Relaxed point defects in Hg2Cd2ZnSe5 (I-4m2)

Each is one defect in a periodic cell, named by the atoms that it adds and removes. Nearby atoms may have rearranged, and its site needn't be the most stable one. Unless it was free, the lattice is the bulk crystal's, which may come from another functional.

One interstitial S atom (Cd10Hg10SSe25Zn5, charge -2), loosely relaxed in r2SCAN+rVV10:
51
Lattice="8.4785 4.2392 0 4.2392 -8.4785 0 2.1196 2.1196 -15.2136" pbc="T T T"
Zn 10.567 6.25 -15.185
Zn 6.399 2.123 -14.936
Se 10.522 -3.727 -14.189
Se 6.261 -0.552 -14.208
Se 6.328 -4.429 -13.869
Se 10.545 0.185 -13.895
Se 10.587 4.214 -13.852
S 6.805 2.09 -12.704
Cd 8.616 -4.203 -12.467
Cd 8.295 0.058 -12.453
Cd 4.416 -0.02 -12.425
Cd 8.325 4.094 -12.419
Cd 12.663 0.016 -12.294
Se 12.669 -2.204 -10.847
Se 8.493 -2.073 -10.846
Se 4.26 2.143 -10.782
Se 4.221 -2.09 -10.728
Se 8.974 2.089 -10.464
Hg 6.613 2.158 -9.416
Hg 6.374 -6.385 -9.348
Hg 6.394 -2.089 -9.251
Hg 10.585 -2.042 -9.229
Hg 10.813 2.245 -8.7
Se 6.31 -4.242 -7.673
Se 10.563 -4.245 -7.669
Se 6.419 0.063 -7.661
Se 10.737 -0.089 -7.44
Se 2.198 0.245 -7.394
Hg 8.42 -4.247 -6.116
Hg 8.393 4.194 -6.072
Hg 8.506 0.024 -6.032
Hg 4.436 0.068 -5.967
Hg 4.399 -4.351 -5.86
Se 4.168 -2.091 -4.466
Se 8.363 -2.144 -4.485
Se 8.485 2.128 -4.383
Se 4.294 2.186 -4.394
Se 4.331 -6.476 -4.344
Cd 10.54 -2.199 -3.045
Cd 6.252 -2.039 -2.882
Cd 6.476 -6.465 -2.773
Cd 2.133 -2.095 -2.786
Cd 6.37 2.155 -2.788
Se 6.243 -4.224 -1.465
Se 10.448 -0.118 -1.463
Se 10.6 -4.161 -1.321
Se 6.283 0.023 -1.251
Se 2.176 -0.044 -1.149
Zn 4.083 -4.663 -0.193
Zn 8.34 -3.852 -0.167
Zn 8.434 0.085 -0.024

One interstitial S atom (Cd10Hg10SSe25Zn5), relaxed in r2SCAN+rVV10:
51
Lattice="8.4785 4.2392 0 4.2392 -8.4785 0 2.1196 2.1196 -15.2136" pbc="T T T"
Zn 10.6 -2.142 -15.164
Zn 6.006 2.032 -15.181
Zn 6.439 -2.088 -15.119
Zn 14.686 -2.068 -15.086
Zn 10.91 2.126 -15.079
Se 10.599 -4.298 -13.945
Se 10.619 0.01 -13.894
Se 6.357 -4.187 -13.834
Se 6.384 0.023 -13.839
Se 10.753 4.342 -13.76
Cd 8.514 4.202 -12.407
Cd 8.525 -4.208 -12.347
Cd 12.713 0.038 -12.289
Cd 8.525 0.107 -12.309
Cd 4.35 0.073 -12.169
Se 8.476 -2.066 -10.822
Se 12.73 -2.141 -10.824
Se 4.227 -2.103 -10.721
Se 4.291 2.224 -10.701
Se 8.503 2.183 -10.725
Hg 10.609 -2.094 -9.268
Hg 6.345 -6.311 -9.217
Hg 6.394 -2.091 -9.201
Hg 6.407 2.201 -9.105
Hg 10.609 2.22 -9.1
Se 10.505 0.005 -7.655
Se 6.336 -4.197 -7.61
Se 10.589 -4.138 -7.574
Se 6.299 0.027 -7.605
Se 2.186 0.102 -7.557
Hg 4.141 -4.314 -6.136
Hg 8.5 4.309 -6.052
Hg 8.433 -4.266 -6.028
Hg 8.391 -0.035 -6.036
Hg 4.272 0.01 -5.878
Se 4.181 -2.225 -4.494
Se 8.542 2.139 -4.518
Se 4.281 -6.321 -4.409
Se 8.53 -2.106 -4.411
Se 4.297 2.198 -4.374
Cd 6.378 -2.394 -2.996
Cd 2.106 -2.075 -2.864
Cd 10.647 -1.983 -2.851
Cd 6.527 2.414 -2.917
Cd 6.399 -6.381 -2.837
Se 5.379 -0.222 -1.897
Se 1.825 0.009 -1.282
Se 10.771 0.088 -1.259
Se 6.392 -4.292 -1.221
Se 10.534 -4.05 -1.242
S 6.938 0.932 -0.78

One interstitial S atom (Cd10Hg10SSe25Zn5, charge +2), loosely relaxed in r2SCAN+rVV10:
51
Lattice="8.4785 4.2392 0 4.2392 -8.4785 0 2.1196 2.1196 -15.2136" pbc="T T T"
Zn 10.558 2.107 -15.207
Se 6.371 -4.246 -13.998
Se 10.585 -4.231 -13.974
Se 6.319 -0.008 -13.996
Se 10.572 4.251 -13.998
Se 10.636 -0.001 -13.929
Cd 8.45 -0.083 -12.504
Cd 4.208 0.013 -12.47
Cd 8.463 -4.165 -12.436
Cd 12.776 0.047 -12.404
Cd 8.474 4.277 -12.445
Se 8.308 2.07 -10.997
Se 12.748 -2.105 -10.857
Se 4.099 2.147 -10.928
Se 4.316 -2.062 -10.837
Se 8.482 -2.102 -10.811
Hg 10.527 1.672 -9.739
Hg 6.159 2.15 -9.394
Hg 6.336 -6.603 -9.251
Hg 10.637 -2.364 -9.334
Hg 6.404 -2.14 -9.188
S 8.652 3.31 -7.88
Se 10.639 -0.071 -7.788
Se 6.609 -4.311 -7.727
Se 6.193 0.062 -7.712
Se 10.804 -4.294 -7.534
Se 1.861 0.293 -7.186
Hg 4.371 -4.088 -6.423
Hg 8.449 0.12 -6.399
Hg 8.269 -4.104 -5.717
Hg 4.507 -0.122 -5.73
Hg 8.503 4.294 -4.747
Se 8.499 -1.872 -4.493
Se 4.216 -5.976 -4.37
Se 4.232 -2.303 -4.422
Se 4.229 2.124 -4.421
Se 8.474 1.855 -4.311
Cd 6.398 -2.113 -2.886
Cd 6.364 -6.287 -2.801
Cd 2.163 -2.183 -2.768
Cd 10.545 -2.046 -2.829
Cd 6.304 2.082 -2.77
Se 6.396 -4.181 -1.276
Se 10.599 -4.21 -1.344
Se 2.118 0.012 -1.348
Se 6.328 -0.045 -1.275
Se 10.581 -0.011 -1.211
Zn 8.48 4.244 -0.061
Zn 4.259 -4.244 -0.028
Zn 8.513 -4.221 -0.005
Zn 4.211 0.005 -0.02

One interstitial S atom (Cd10Hg10SSe25Zn5, charge -1, atomic moments summing to 0.7 μB), loosely relaxed in r2SCAN+rVV10:
51
Lattice="8.4785 4.2392 0 4.2392 -8.4785 0 2.1196 2.1196 -15.2136" pbc="T T T"
Zn 6.395 2.101 -15.185
Zn 10.583 6.265 -15.188
Se 10.484 -3.758 -14.096
Se 6.246 -0.518 -14.056
Se 6.325 -4.424 -13.856
Se 10.558 0.198 -13.875
Se 10.555 4.221 -13.877
S 6.775 2.1 -12.981
Cd 8.538 -4.181 -12.391
Cd 4.284 -0.065 -12.369
Cd 8.346 0.084 -12.39
Cd 8.327 4.135 -12.413
Cd 12.669 0.016 -12.279
Se 12.685 -2.192 -10.83
Se 8.48 -2.053 -10.804
Se 4.244 2.127 -10.807
Se 4.185 -2.121 -10.69
Se 8.814 2.127 -10.547
Hg 6.494 2.141 -9.362
Hg 6.37 -6.388 -9.302
Hg 6.366 -2.087 -9.224
Hg 10.592 -2.064 -9.218
Hg 10.7 2.171 -8.792
Se 6.344 -4.246 -7.667
Se 10.593 -4.247 -7.657
Se 6.413 0.054 -7.641
Se 10.696 -0.091 -7.457
Se 2.187 0.166 -7.454
Hg 8.458 -4.234 -6.108
Hg 8.426 4.209 -6.052
Hg 8.488 0.008 -6.005
Hg 4.392 0.051 -5.981
Hg 4.385 -4.326 -5.914
Se 4.21 -2.108 -4.461
Se 8.419 -2.149 -4.455
Se 4.315 -6.436 -4.362
Se 8.497 2.127 -4.393
Se 4.277 2.177 -4.418
Cd 10.574 -2.133 -2.981
Cd 6.296 -2.099 -2.888
Cd 6.453 -6.425 -2.811
Cd 2.149 -2.124 -2.831
Cd 6.364 2.166 -2.84
Se 6.341 -4.233 -1.375
Se 10.555 -0.069 -1.368
Se 10.623 -4.17 -1.322
Se 6.343 0.016 -1.322
Se 2.154 -0.041 -1.219
Zn 4.22 -4.63 -0.124
Zn 8.475 -3.855 -0.099
Zn 8.462 0.084 -0.029

One interstitial S atom (Cd10Hg10SSe25Zn5, charge +1, atomic moments summing to 0.7 μB), relaxed in r2SCAN+rVV10:
51
Lattice="8.4785 4.2392 0 4.2392 -8.4785 0 2.1196 2.1196 -15.2136" pbc="T T T"
Zn 6.394 -2.105 -15.196
Zn 10.599 -2.13 -15.197
Zn 6.357 2.101 -15.212
Zn 10.596 6.34 -15.201
Se 10.555 -4.264 -13.955
Se 10.651 0.026 -13.982
Se 6.363 -4.24 -13.948
Se 6.375 0.001 -13.916
Se 10.604 4.241 -13.915
Cd 8.455 -4.245 -12.377
Cd 4.248 0.013 -12.379
Cd 12.741 0.021 -12.389
Cd 8.542 0.103 -12.449
Cd 8.439 4.172 -12.439
Se 12.615 -2.163 -10.931
Se 8.645 -2.048 -10.946
Se 4.144 -2.113 -10.811
Se 4.305 2.13 -10.795
Se 8.47 2.133 -10.781
Hg 6.417 -1.727 -9.656
Hg 6.314 -6.727 -9.534
Hg 10.637 -2.111 -9.168
Hg 10.534 2.033 -9.13
Hg 6.399 2.269 -9.128
S 5.332 -4.707 -7.902
Se 7.276 -3.792 -7.856
Se 6.403 0.027 -7.677
Se 2.068 -0.018 -7.612
Se 10.529 -4.169 -7.512
Se 10.587 -0.035 -7.533
Hg 4.264 -0.066 -6.19
Hg 8.451 0.007 -6.015
Hg 8.429 4.226 -6.019
Hg 4.121 -4.297 -5.634
Hg 8.504 -4.266 -5.506
Se 4.277 -2.045 -4.405
Se 4.243 1.932 -4.373
Se 8.478 2.114 -4.425
Se 4.231 -6.493 -4.278
Se 8.524 -1.99 -4.275
Cd 2.118 -2.101 -2.877
Cd 6.383 -6.386 -2.774
Cd 6.363 -2.091 -2.783
Cd 6.389 2.104 -2.835
Cd 10.619 -2.111 -2.692
Se 6.376 -4.236 -1.281
Se 2.117 -0.038 -1.257
Se 10.643 0.065 -1.262
Se 10.593 -4.284 -1.249
Se 6.371 0.019 -1.24
Zn 8.517 0.032 -0.012
